Relaxed surfaces of SB2Ba (P4/nmm)

Miller indices refer to the conventional cell with roughly a = 4.3 Å, c = 24.2 Å. A slab's termination, or an adsorbate's site, needn't be the most stable one. Unless it was free, the lattice is the bulk crystal's, which may come from another functional.

A (211) slab (72 B, 36 Ba and 36 S atoms), relaxed in r2SCAN+rVV10 with the first 54 atoms held:
144
Lattice="9.691 0 0 -3.8764 23.9309 0 0 0 27.2726" pbc="T T F"
Ba 6.299 11.18 11.518
S -0.485 23.441 11.494
B -0.485 21.575 11.645
S 6.299 8.153 11.764
B -0.485 19.207 11.838
B 6.299 6.293 11.915
S -0.485 17.348 11.989
B 6.299 3.926 12.107
Ba -0.485 14.32 12.235
S 6.299 2.06 12.259
B -1.636 20.433 12.316
S -0.485 11.091 12.497
B 4.754 20.45 12.526
Ba 2.423 22.769 12.521
B 5.147 5.161 12.585
B 1.847 5.178 12.794
Ba -0.485 7.568 12.783
Ba 2.423 18.089 12.901
B 0.091 20.479 12.89
B -3.209 20.496 13.1
Ba 9.206 2.889 13.164
B 6.875 5.208 13.159
S 2.423 14.567 13.187
B 3.575 5.225 13.368
Ba 2.423 11.337 13.449
S 5.33 23.598 13.426
B 5.33 21.732 13.577
S 2.423 8.31 13.695
B 2.423 6.45 13.847
B 5.33 19.364 13.77
S 5.33 17.505 13.921
B 2.423 4.083 14.039
S 2.423 2.217 14.191
Ba 5.33 14.477 14.167
B 4.178 20.59 14.248
S 5.33 11.248 14.429
B 1.271 5.318 14.516
B 0.878 20.607 14.457
Ba -1.454 22.926 14.452
B 7.661 5.335 14.726
Ba 5.33 7.725 14.715
Ba -1.454 18.246 14.833
B 5.906 20.636 14.822
B 2.606 20.653 15.032
Ba 5.33 3.046 15.096
B 2.999 5.365 15.09
S -1.454 14.724 15.119
B -0.302 5.382 15.3
Ba -1.454 11.494 15.381
S 1.454 23.755 15.357
B 1.454 21.889 15.509
S 8.237 8.467 15.627
B 1.454 19.521 15.701
B 8.237 6.607 15.778
S 4.626 7.041 7.294
S -2.454 17.246 7.796
S 4.491 2.006 8.044
B 4.345 5.511 8.079
Ba 7.363 13.855 8.235
B 4.274 3.749 8.372
B -2.418 18.885 8.357
S 7.364 10.833 8.601
Ba 0.621 22.358 8.697
Ba 7.348 7.547 8.81
B 2.76 20.138 8.778
B 3.131 4.787 9.004
Ba 0.54 17.86 9.002
B 6.097 20.132 8.954
B -0.095 4.896 9.107
S 0.418 14.253 9.182
B -2.048 20.169 9.227
B 4.465 20.156 9.243
Ba 7.316 2.653 9.287
B 4.804 4.823 9.548
Ba 0.539 11.017 9.481
B 1.577 4.921 9.582
S 3.344 23.288 9.576
B 3.366 21.427 9.74
S 0.489 8.032 9.865
B 0.469 6.187 10.045
B 3.352 19.021 9.952
S 3.317 17.162 10.077
B 0.457 3.749 10.235
Ba 3.287 14.146 10.269
S 0.423 1.896 10.357
B 2.238 20.273 10.486
Ba 3.403 7.471 10.627
S 3.363 11.048 10.591
B -1.055 20.305 10.623
Ba -3.449 22.633 10.613
B -0.698 5.03 10.748
B 5.716 5.023 10.911
Ba 6.216 17.769 10.95
S 6.289 14.4 11.035
B 3.925 20.307 11.01
Ba 3.34 2.641 11.181
B 0.674 20.335 11.197
B 0.999 5.061 11.282
B 7.444 5.073 11.464
S 1.445 17.677 15.94
B 8.244 4.248 15.97
S 8.247 2.4 16.238
B 0.296 20.751 16.157
Ba 1.493 14.697 16.262
B -2.965 20.778 16.34
B 7.083 5.48 16.421
Ba 4.434 23.201 16.351
B 3.822 5.487 16.621
Ba 1.525 7.839 16.65
S 1.459 11.495 16.732
Ba 4.399 18.376 16.746
B 2.024 20.782 16.724
B -1.271 20.81 16.874
Ba 1.552 3.19 17.034
B -0.86 5.536 17.015
S 4.417 14.785 17.078
B 5.529 5.541 17.151
Ba 4.502 11.648 17.349
S -2.381 23.927 17.254
B -2.4 22.071 17.398
S 4.406 8.645 17.567
B -2.406 19.672 17.601
B 4.371 6.779 17.671
S -2.425 17.825 17.776
B 4.382 4.381 17.879
S 4.471 2.514 18.062
Ba 7.242 14.857 18.102
B 3.018 20.854 18.131
B 6.186 20.922 18.101
B 0.146 5.659 18.328
Ba 0.379 23.197 18.305
B 3.263 5.634 18.377
B 4.56 20.887 18.377
Ba 7.185 7.864 18.546
S 7.398 11.612 18.516
B -1.802 20.943 18.577
B 1.624 5.679 18.72
Ba 0.329 18.603 18.719
B 4.993 5.681 18.841
Ba 7.19 3.57 18.94
B 3.332 22.155 18.994
S 0.391 15.204 19.14
Ba 0.416 12.269 19.446
S 3.419 23.764 19.561

A (213) slab (72 B, 36 Ba and 36 S atoms), relaxed in r2SCAN+rVV10:
144
Lattice="9.691 0 0 -1.9382 24.5507 0 0 0 27.0959" pbc="T T F"
S 0.471 14.699 7.956
Ba 6.489 23.117 8.025
S 3.296 19.671 8.13
B 4.211 6.268 8.34
Ba 7.395 7.599 8.57
Ba 0.658 11.891 8.553
B -1.158 21.17 8.595
B 4.264 4.619 8.731
B 2.83 5.668 8.672
B 2.149 21.135 8.66
S -0.627 24.433 8.719
S 4.416 2.832 8.832
Ba 3.231 15.305 8.758
B 0.546 21.325 9.036
B 3.684 21.281 9.098
B -0.289 5.677 9.17
S 0.397 8.906 9.187
Ba 6.376 18.953 9.233
B -0.545 22.662 9.289
B 1.405 5.771 9.486
B 5.155 5.876 9.513
S 3.426 12.215 9.477
Ba 7.291 3.528 9.826
B 0.389 7.143 9.817
S 6.093 15.772 9.81
Ba 2.246 24.007 9.807
B -0.547 20.341 9.951
B -1.678 21.663 10.221
Ba 3.338 8.418 10.297
B 4.72 21.7 10.32
S 7.209 0.359 10.372
B 0.382 4.842 10.521
Ba 6.232 12.595 10.462
S -0.57 18.577 10.485
Ba -0.59 15.596 10.588
B 0.007 21.834 10.738
B 9.002 6.197 10.817
B 5.868 6.238 10.939
B 6.443 21.855 10.882
S 6.314 9.446 10.965
S 0.396 3.071 11.062
B 5.271 23.165 11.051
B 1.051 6.322 11.212
Ba 2.29 19.394 11.214
S -0.503 12.443 11.374
B 7.494 6.415 11.548
Ba 3.299 4.016 11.609
Ba 0.45 0 11.687
B 6.337 7.722 11.709
S 2.357 16.098 11.676
B 5.287 20.88 11.727
B 4.144 22.195 11.979
Ba -0.472 9.117 12.204
S 5.285 19.093 12.198
B 0.847 22.228 12.208
S 3.378 0.932 12.428
B 6.334 5.419 12.379
Ba 2.415 12.978 12.384
B 5.159 6.718 12.523
B 5.876 22.34 12.486
B 1.877 6.74 12.696
B 2.583 22.383 12.74
S 6.288 3.604 12.777
Ba 5.286 16.16 12.779
S 2.461 9.977 12.897
B 1.435 23.688 12.963
B 6.888 6.888 13.147
Ba -1.489 19.971 13.056
B 3.588 6.899 13.241
S 5.358 13.07 13.332
Ba 6.303 0.487 13.513
B 2.437 8.198 13.469
Ba 9.203 4.563 13.583
B 1.439 21.403 13.626
S 8.209 16.53 13.764
B 0.289 22.701 13.855
B 6.68 22.712 13.948
Ba 5.365 9.629 14.04
B 2.441 5.912 14.133
S 1.415 19.623 14.199
S 9.218 1.445 14.319
Ba 8.281 13.44 14.317
B 1.293 7.217 14.356
B 2 22.86 14.4
B 7.691 7.261 14.61
B -1.283 22.882 14.573
S 2.437 4.118 14.667
Ba 1.461 16.622 14.711
B 7.233 24.181 14.716
B 3.029 7.372 14.888
S 8.283 10.508 14.898
Ba 4.348 20.484 14.892
B -0.267 7.405 15.117
Ba 5.365 5.05 15.409
B 8.28 8.72 15.369
S 1.519 13.502 15.42
B 7.231 21.879 15.387
Ba 2.515 1.033 15.487
B 6.073 23.185 15.548
S 4.379 17.157 15.722
Ba 1.586 10.207 15.881
B 2.825 23.279 15.884
S 5.419 1.979 16.034
B 8.296 6.436 16.045
S 7.253 20.154 16.131
B 7.125 7.745 16.214
B 7.699 23.362 16.157
B 4.566 23.403 16.279
B 3.869 7.766 16.358
Ba 4.466 14.004 16.508
B 5.432 0.208 16.574
S 4.447 11.023 16.611
Ba 7.336 17.005 16.633
S 8.297 4.69 16.724
B 8.847 7.901 16.776
Ba 0.538 21.182 16.799
B 5.555 7.937 16.875
B 4.423 9.26 17.145
Ba 8.215 1.522 17.27
Ba 1.63 5.593 17.289
S 7.474 13.828 17.286
B 3.487 22.457 17.278
S 0.45 17.385 17.619
B -1.279 23.724 17.583
B 2.471 23.83 17.609
B 4.421 6.938 17.807
Ba 7.192 10.647 17.863
S 3.479 20.694 17.909
B 4.165 23.923 17.926
B 0.193 8.32 17.997
B 3.33 8.275 18.06
S 1.399 2.218 18.264
Ba 0.645 14.295 18.338
B 1.551 0.431 18.365
S 4.503 5.167 18.376
B 1.727 8.466 18.436
B 1.046 23.932 18.424
B 5.034 8.431 18.501
Ba 3.218 17.709 18.543
Ba 6.173 22.001 18.526
B -0.335 23.332 18.756
S 0.58 9.929 18.966
Ba 7.079 6.483 19.071
S 3.405 14.901 19.14
